Relaxed structures from a DFT study of gaseous GaBr3(PMe3); name: tribromo(trimethylphosphine)gallium

They can include metastable forms and fragments. An ion may have rearranged or come apart. Learned potentials proposed many of the starting structures.

The neutral form of GaBr3(PMe3) (3 Br, 3 C, 1 Ga, 9 H and 1 P atoms, singlet), relaxed in ωB97X-D3(BJ):
17
pbc="F F F"
Ga -1.129 1.618 -1.066
Br 0.412 2.375 -2.612
Br -2.936 0.48 -1.946
Br -1.626 3.096 0.639
C -0.944 -0.849 1.345
P 0.057 -0.082 0.053
C 0.568 -1.391 -1.079
C 1.548 0.561 0.84
H -0.387 -1.641 1.866
H -1.249 -0.072 2.061
H -1.85 -1.27 0.885
H -0.329 -1.816 -1.553
H 1.199 -0.951 -1.863
H 1.122 -2.182 -0.553
H 2.186 1.013 0.067
H 1.259 1.346 1.553
H 2.1 -0.234 1.362

The cation of GaBr3(PMe3) (3 Br, 3 C, 1 Ga, 9 H and 1 P atoms, charge +1, doublet), relaxed in ωB97X-D3(BJ):
17
pbc="F F F"
Ga -1.279 1.831 -1.188
Br 0.546 2.19 -2.467
Br -2.809 0.295 -1.816
Br -1.503 2.916 0.777
C -0.989 -0.824 1.341
P 0.113 -0.162 0.102
C 0.545 -1.375 -1.136
C 1.552 0.611 0.824
H -0.456 -1.627 1.88
H -1.274 -0.029 2.044
H -1.887 -1.233 0.858
H -0.37 -1.78 -1.59
H 1.169 -0.907 -1.909
H 1.107 -2.185 -0.64
H 2.178 1.043 0.031
H 1.236 1.4 1.52
H 2.12 -0.163 1.369

The anion of GaBr3(PMe3) (3 Br, 3 C, 1 Ga, 9 H and 1 P atoms, charge -1, doublet), relaxed in ωB97X-D3(BJ):
17
pbc="F F F"
Ga -1.259 1.808 -1.182
Br 0.861 2.097 -2.581
Br -2.917 -0.042 -1.805
Br -1.403 2.92 1.124
C -0.971 -0.786 1.288
P -0.028 0.039 -0.025
C 0.521 -1.313 -1.104
C 1.489 0.604 0.796
H -0.376 -1.572 1.779
H -1.276 -0.025 2.02
H -1.876 -1.219 0.838
H -0.366 -1.751 -1.583
H 1.165 -0.887 -1.886
H 1.069 -2.083 -0.538
H 2.142 1.055 0.035
H 1.216 1.38 1.524
H 2.008 -0.226 1.3

The neutral form of GaBr2(PMe3) (2 Br, 3 C, 1 Ga, 9 H and 1 P atoms, doublet), relaxed in ωB97X-D3(BJ):
16
pbc="F F F"
Ga -1.921 -1.603 -0.344
Br -3.05 -0.15 -1.822
Br -2.651 -1.416 1.894
C 0.928 0.086 -1.61
P 0.018 -0.203 -0.073
C 1.213 -0.85 1.123
C -0.462 1.43 0.536
H 1.761 0.787 -1.454
H 0.231 0.5 -2.354
H 1.319 -0.868 -1.993
H 2.046 -0.148 1.274
H 1.606 -1.813 0.768
H 0.692 -1.018 2.078
H -1.16 1.881 -0.184
H -0.986 1.306 1.494
H 0.418 2.079 0.667

The cation of GaBr2(PMe3) (2 Br, 3 C, 1 Ga, 9 H and 1 P atoms, charge +1, singlet), relaxed in ωB97X-D3(BJ):
16
pbc="F F F"
Ga -2.013 -1.136 -0.169
Br -3.113 -0.81 -2.078
Br -2.579 -2.337 1.62
C 0.833 0.081 -1.61
P 0.032 -0.003 -0.002
C 1.115 -0.829 1.172
C -0.273 1.676 0.573
H 1.765 0.66 -1.53
H 0.159 0.567 -2.331
H 1.065 -0.933 -1.968
H 2.053 -0.264 1.275
H 1.339 -1.847 0.821
H 0.615 -0.895 2.149
H -0.93 2.201 -0.135
H -0.751 1.655 1.564
H 0.684 2.216 0.647

The anion of GaBr2(PMe3) (2 Br, 3 C, 1 Ga, 9 H and 1 P atoms, charge -1, singlet), relaxed in ωB97X-D3(BJ):
16
pbc="F F F"
Ga -1.706 -2.042 -1.128
Br -2.517 0.154 -2.353
Br -2.722 -1.695 1.287
C 1.183 0.407 -1.336
P -0.02 -0.268 -0.136
C 1.062 -0.892 1.2
C -0.715 1.242 0.604
H 1.869 1.14 -0.879
H 0.613 0.886 -2.147
H 1.769 -0.418 -1.77
H 1.751 -0.12 1.579
H 1.645 -1.749 0.828
H 0.414 -1.246 2.016
H -1.314 1.751 -0.165
H -1.389 0.94 1.418
H 0.077 1.909 0.983
